Relaxed structures: I41/amd GdVO4(110) on Fm-3m PbSe(100)

3 cells of GdVO4(110) on 5 of PbSe(100), with [001] along [001]; the film is strained by +1.2% and −2.7% in the plane and +0.5% along its normal. The learned potential PET-MAD placed the film on the substrate, for up to three pairs of terminations. DFT then relaxed up to 6 Å on each side of the interface, with the rest of the substrate held and the rest of the film rigid, and the same atoms of each slab alone.

The strained slab of I41/amd GdVO4(110) alone (24 Gd, 96 O and 24 V atoms), relaxed in r2SCAN+rVV10:
144
Lattice="4.3452 4.3452 0 -13.0356 8.6904 0 0 0 33.6" pbc="T T F"
O -2.559 2.074 6.908
O 0.245 2.712 6.907
O -5.548 4.161 6.907
O -4.008 7.868 6.909
O -9.801 9.316 6.908
O -6.997 9.954 6.907
V -1.156 2.393 7.789
V -2.604 8.186 7.789
V -8.398 9.635 7.789
Gd 1.017 4.565 8.013
Gd -4.777 6.013 8.013
Gd -10.57 7.462 8.013
O -2.609 6.729 8.75
O -1.161 0.935 8.75
O -1.15 3.849 8.752
O -6.944 5.297 8.752
O -8.403 8.177 8.75
O -8.392 11.091 8.752
O 1.817 3.102 9.537
O -3.977 4.55 9.537
O 0.217 6.027 9.539
O -5.576 7.476 9.539
O -11.37 8.924 9.539
O -5.425 10.344 9.537
Gd -1.88 5.289 10.412
Gd -7.674 6.738 10.412
Gd -9.122 12.531 10.412
V -4.053 3.117 10.457
V -5.501 8.91 10.457
V -11.295 10.359 10.457
O 0.33 1.567 11.388
O -2.644 3.219 11.39
O -1.118 7.36 11.388
O -6.912 8.809 11.388
O -4.093 9.013 11.39
O -9.886 10.461 11.39
O -0.398 4.47 12.045
O 2.429 4.662 12.043
O -6.192 5.918 12.046
O -3.365 6.111 12.043
O -9.158 7.559 12.043
O -7.64 11.712 12.045
Gd -1.156 2.392 12.985
V 1.016 4.565 12.985
V -4.777 6.014 12.985
V -10.571 7.462 12.985
Gd -2.605 8.185 12.985
Gd -8.398 9.634 12.985
O 0.912 3.148 13.926
O -4.882 4.597 13.926
O 1.124 5.98 13.929
O -4.67 7.429 13.929
O -10.463 8.877 13.929
O -6.33 10.39 13.926
O -0.325 0.911 14.587
O -1.986 3.873 14.586
O -7.779 5.322 14.586
O -1.774 6.705 14.587
O -7.567 8.153 14.587
O -9.228 11.115 14.586
Gd -4.052 3.118 15.529
V -1.88 5.289 15.528
V -7.674 6.737 15.528
Gd -5.501 8.911 15.529
Gd -11.294 10.36 15.529
V -9.122 12.531 15.528
O 2.496 3.744 16.468
O -3.298 5.193 16.468
O -0.464 5.386 16.469
O -9.091 6.641 16.468
O -6.257 6.834 16.469
O -12.051 8.283 16.469
O -2.575 2.296 17.135
O 0.26 2.491 17.131
O -5.534 3.939 17.131
O -4.023 8.089 17.135
O -9.817 9.538 17.135
O -6.982 9.733 17.131
V -1.156 2.393 18.073
Gd 1.016 4.564 18.073
Gd -4.777 6.013 18.073
Gd -10.571 7.461 18.073
V -2.605 8.186 18.073
V -8.398 9.635 18.073
O -1.261 0.976 19.014
O -1.049 3.808 19.017
O -6.842 5.256 19.017
O -2.709 6.769 19.014
O -8.503 8.218 19.014
O -8.291 11.05 19.017
O 1.847 3.084 19.675
O -3.946 4.532 19.675
O 0.187 6.046 19.674
O -5.607 7.494 19.674
O -11.4 8.943 19.674
O -5.395 10.326 19.675
V -4.053 3.116 20.616
Gd -1.88 5.29 20.617
Gd -7.673 6.739 20.617
V -5.501 8.91 20.616
V -11.295 10.358 20.616
Gd -9.122 12.532 20.617
O 0.323 1.559 21.553
O -2.636 3.226 21.553
O -1.126 7.353 21.553
O -6.919 8.801 21.553
O -4.084 9.02 21.553
O -9.878 10.468 21.553
O -0.398 4.456 22.172
O 2.429 4.677 22.167
O -6.191 5.904 22.172
O -3.365 6.125 22.167
O -9.159 7.573 22.167
O -7.64 11.698 22.172
V 1.018 4.566 23.093
V -4.776 6.015 23.093
V -10.57 7.463 23.093
Gd -1.156 2.393 23.155
Gd -2.605 8.187 23.155
Gd -8.398 9.635 23.155
O 0.939 3.131 24.009
O -4.854 4.579 24.009
O 1.097 6.001 24.011
O -4.697 7.449 24.011
O -10.49 8.898 24.011
O -6.303 10.373 24.009
O -0.422 0.96 24.778
O -1.885 3.829 24.782
O -7.679 5.277 24.782
O -1.87 6.753 24.778
O -7.664 8.201 24.778
O -9.127 11.07 24.782
Gd -4.049 3.119 25.485
Gd -5.498 8.912 25.485
Gd -11.291 10.361 25.485
V -1.879 5.292 25.744
V -7.672 6.741 25.744
V -9.121 12.534 25.744
O 2.507 3.501 26.612
O -3.286 4.949 26.612
O -0.472 5.635 26.612
O -9.08 6.398 26.612
O -6.265 7.083 26.612
O -12.059 8.531 26.612
